Relaxed structures: I4/mcm Mo5Si3(110) on I4/mcm Mo5Ge3(110)

1 cell of Mo5Si3(110) on 1 of Mo5Ge3(110), with [001] along [001]; the film is strained by +2.1% and +1.2% in the plane and −1.1% along its normal. The learned potential PET-MAD placed the film on the substrate, for up to three pairs of terminations. DFT then relaxed up to 6 Å on each side of the interface, with the rest of the substrate held and the rest of the film rigid, and the same atoms of each slab alone.

The interface (12 Ge, 40 Mo and 12 Si atoms), relaxed in r2SCAN+rVV10:
64
Lattice="4.953 0 0 2.4765 6.952 0 0 0 40.32" pbc="T T F"
Ge 3.71 0.004 7.049
Ge 3.71 6.951 7.044
Ge 4.959 3.475 8.01
Mo 2.476 2.094 8.164
Mo 2.477 4.859 8.165
Mo 4.951 1.11 9.147
Mo 4.955 5.843 9.152
Ge 2.473 1.118 10.511
Mo 3.725 3.475 10.485
Mo 6.177 3.477 10.486
Ge 2.478 5.837 10.51
Mo 4.951 1.07 11.863
Mo 4.953 5.882 11.862
Ge 4.953 3.476 12.824
Mo 2.477 2.135 12.905
Mo 2.477 4.817 12.905
Ge 1.238 0 13.964
Ge 3.715 0 13.964
Mo 4.939 2.124 15.03
Mo 4.967 4.827 15.03
Ge 2.477 3.476 15.1
Mo 2.481 1.058 16.088
Mo 2.473 5.893 16.088
Ge 4.95 1.145 17.434
Mo 1.242 3.468 17.428
Mo 3.712 3.483 17.428
Ge 4.956 5.807 17.434
Mo 2.48 1.032 18.793
Mo 2.473 5.918 18.793
Ge 2.477 3.475 19.742
Mo 4.934 2.092 19.866
Mo 4.972 4.858 19.866
Si 3.715 6.951 20.829
Si 6.191 6.951 20.832
Mo 2.457 2.058 21.864
Mo 2.496 4.892 21.864
Si 4.953 3.475 21.968
Mo 4.952 1.023 22.881
Mo 4.954 5.926 22.881
Si 2.476 1.164 24.224
Mo 3.719 3.474 24.218
Mo 6.188 3.475 24.218
Si 2.478 5.785 24.224
Mo 4.957 1.024 25.539
Mo 4.949 5.925 25.539
Si 4.953 3.474 26.469
Mo 2.477 2.081 26.587
Mo 2.477 4.868 26.588
Si 3.715 6.95 27.577
Si 6.191 6.95 27.577
Mo 4.954 2.078 28.574
Si 2.475 3.475 28.649
Mo 4.955 4.872 28.573
Mo 2.478 1.037 29.617
Mo 2.478 5.913 29.618
Si 4.949 1.123 30.939
Mo 1.248 3.474 30.917
Mo 3.704 3.477 30.917
Si 4.953 5.828 30.937
Mo 2.479 1.119 32.228
Mo 2.479 5.835 32.226
Mo 4.954 2.276 33.109
Mo 4.957 4.689 33.109
Si 2.48 3.475 33.317

The strained slab of I4/mcm Mo5Si3(110) alone (20 Mo and 12 Si atoms), relaxed in r2SCAN+rVV10:
32
Lattice="4.953 0 0 2.4765 6.952 0 0 0 25.6" pbc="T T F"
Si 3.716 6.948 6.617
Si 6.192 6.948 6.647
Si 4.954 3.471 7.532
Mo 2.45 2.109 7.613
Mo 2.504 4.835 7.613
Mo 4.977 1.079 8.599
Mo 4.931 5.864 8.599
Si 2.481 1.16 9.921
Mo 3.731 3.461 9.918
Mo 6.176 3.481 9.917
Si 2.474 5.783 9.921
Mo 4.966 1.01 11.241
Mo 4.942 5.933 11.24
Si 4.954 3.471 12.172
Mo 2.477 2.077 12.29
Mo 2.477 4.865 12.291
Si 3.716 6.947 13.281
Si 6.192 6.947 13.281
Mo 4.955 2.075 14.277
Mo 4.955 4.869 14.276
Si 2.476 3.472 14.353
Mo 2.478 1.034 15.321
Mo 2.479 5.91 15.322
Si 4.95 1.12 16.642
Mo 1.249 3.471 16.621
Mo 3.705 3.474 16.62
Si 4.954 5.825 16.64
Mo 2.48 1.116 17.931
Mo 2.48 5.832 17.929
Mo 4.955 2.273 18.813
Mo 4.958 4.686 18.813
Si 2.481 3.472 19.02

The interface (12 Ge, 40 Mo and 12 Si atoms), relaxed in r2SCAN+rVV10:
64
Lattice="4.953 0 0 2.4765 6.952 0 0 0 40.32" pbc="T T F"
Ge 3.707 0 6.713
Ge 4.962 3.472 7.48
Mo 2.499 2.094 7.725
Mo 2.456 4.859 7.727
Mo 5.069 1.089 8.641
Mo 4.838 5.86 8.648
Ge 2.513 1.117 10.037
Mo 3.731 3.465 9.971
Mo 6.174 3.487 9.975
Ge 2.438 5.838 10.037
Mo 4.955 1.069 11.358
Mo 4.948 5.884 11.358
Ge 4.953 3.476 12.328
Mo 2.477 2.135 12.409
Mo 2.477 4.817 12.409
Ge 1.238 0 13.469
Ge 3.715 0 13.469
Mo 4.953 2.135 14.528
Mo 4.953 4.817 14.528
Ge 2.477 3.476 14.609
Mo 2.484 1.06 15.603
Mo 2.469 5.891 15.603
Ge 4.955 1.144 16.942
Mo 1.237 3.47 16.936
Mo 3.716 3.481 16.936
Ge 4.951 5.808 16.942
Mo 2.494 1.049 18.285
Mo 2.459 5.902 18.285
Ge 2.476 3.475 19.259
Mo 4.923 2.123 19.373
Mo 4.982 4.828 19.373
Ge 3.715 6.951 20.354
Si 6.191 6.951 20.358
Mo 2.47 2.092 21.413
Mo 2.482 4.858 21.413
Si 4.952 3.475 21.504
Mo 4.941 1.037 22.438
Mo 4.965 5.913 22.438
Si 2.467 1.162 23.765
Mo 3.718 3.471 23.767
Mo 6.187 3.479 23.767
Si 2.485 5.788 23.765
Mo 4.95 1.023 25.082
Mo 4.955 5.927 25.082
Si 4.953 3.475 26.022
Mo 2.476 2.081 26.132
Mo 2.476 4.868 26.133
Si 3.715 6.95 27.122
Si 6.191 6.95 27.122
Mo 4.952 2.081 28.113
Mo 4.953 4.868 28.113
Si 2.476 3.474 28.231
Mo 2.473 1.027 29.156
Mo 2.479 5.923 29.155
Si 4.978 1.136 30.472
Mo 1.247 3.461 30.475
Mo 3.706 3.488 30.47
Si 4.928 5.816 30.472
Mo 2.358 5.888 31.847
Mo 2.599 1.057 31.852
Mo 4.924 4.842 32.748
Mo 4.983 2.111 32.751
Si 2.487 3.471 32.809
Si 3.711 6.951 33.648

The strained slab of I4/mcm Mo5Si3(110) alone (20 Mo and 12 Si atoms), relaxed in r2SCAN+rVV10:
32
Lattice="4.953 0 0 2.4765 6.952 0 0 0 26.88" pbc="T T F"
Si 6.191 6.949 6.926
Si 4.953 3.472 7.7
Mo 2.502 2.085 7.847
Mo 2.449 4.86 7.848
Mo 5.104 1.035 8.73
Mo 4.8 5.91 8.73
Si 2.498 1.148 10.102
Mo 3.73 3.433 10.074
Mo 6.176 3.512 10.074
Si 2.454 5.797 10.102
Mo 4.975 1.038 11.385
Mo 4.931 5.907 11.385
Si 4.952 3.473 12.342
Mo 2.476 2.078 12.446
Mo 2.476 4.866 12.447
Si 3.714 6.948 13.436
Si 6.191 6.948 13.436
Mo 4.952 2.078 14.427
Mo 4.952 4.866 14.427
Si 2.476 3.471 14.545
Mo 2.473 1.024 15.47
Mo 2.479 5.921 15.469
Si 4.978 1.133 16.786
Mo 1.247 3.458 16.789
Mo 3.706 3.486 16.784
Si 4.928 5.813 16.786
Mo 2.599 1.055 18.166
Mo 2.358 5.886 18.161
Mo 4.983 2.108 19.065
Si 2.487 3.468 19.122
Mo 4.924 4.839 19.062
Si 3.71 6.949 19.962

The interface (12 Ge, 40 Mo and 12 Si atoms), relaxed in r2SCAN+rVV10:
64
Lattice="4.953 0 0 2.4765 6.952 0 0 0 40.32" pbc="T T F"
Ge 3.71 0.004 6.7
Ge 3.71 6.951 6.695
Ge 4.959 3.475 7.662
Mo 2.476 2.094 7.816
Mo 2.477 4.859 7.816
Mo 4.951 1.11 8.799
Mo 4.955 5.843 8.804
Mo 3.725 3.475 10.136
Mo 6.177 3.477 10.138
Ge 2.473 1.118 10.162
Ge 2.478 5.837 10.162
Mo 4.951 1.07 11.515
Mo 4.953 5.882 11.513
Ge 4.953 3.476 12.475
Mo 2.477 2.135 12.556
Mo 2.477 4.817 12.556
Ge 1.238 0 13.616
Ge 3.715 0 13.616
Mo 4.944 2.122 14.678
Ge 2.476 3.476 14.74
Mo 4.962 4.83 14.678
Mo 2.465 1.069 15.755
Mo 2.488 5.883 15.755
Ge 4.93 1.138 17.068
Mo 1.242 3.468 17.071
Mo 3.711 3.484 17.072
Ge 4.975 5.813 17.068
Mo 2.413 1.01 18.468
Mo 2.54 5.941 18.469
Ge 2.475 3.476 19.372
Mo 4.976 2.026 19.456
Mo 4.928 4.926 19.456
Si 3.714 0 20.424
Mo 2.44 2.017 21.438
Mo 2.513 4.936 21.438
Si 4.953 3.475 21.494
Mo 5.016 1.014 22.394
Mo 4.889 5.936 22.393
Mo 3.721 3.463 23.749
Mo 6.184 3.488 23.749
Si 2.477 1.16 23.761
Si 2.475 5.791 23.762
Mo 4.96 1.033 25.042
Mo 4.946 5.918 25.042
Si 4.952 3.476 26.013
Mo 2.476 2.082 26.108
Mo 2.476 4.869 26.108
Si 3.715 6.951 27.098
Si 6.191 6.951 27.098
Mo 4.952 2.081 28.088
Mo 4.953 4.869 28.089
Si 2.476 3.475 28.207
Mo 2.474 1.028 29.132
Mo 2.479 5.924 29.131
Si 4.978 1.137 30.448
Mo 3.706 3.489 30.446
Si 4.928 5.816 30.448
Mo 1.247 3.462 30.451
Mo 2.6 1.058 31.828
Mo 2.358 5.889 31.823
Mo 4.983 2.112 32.727
Mo 4.925 4.842 32.724
Si 2.487 3.472 32.785
Si 1.234 0 33.624
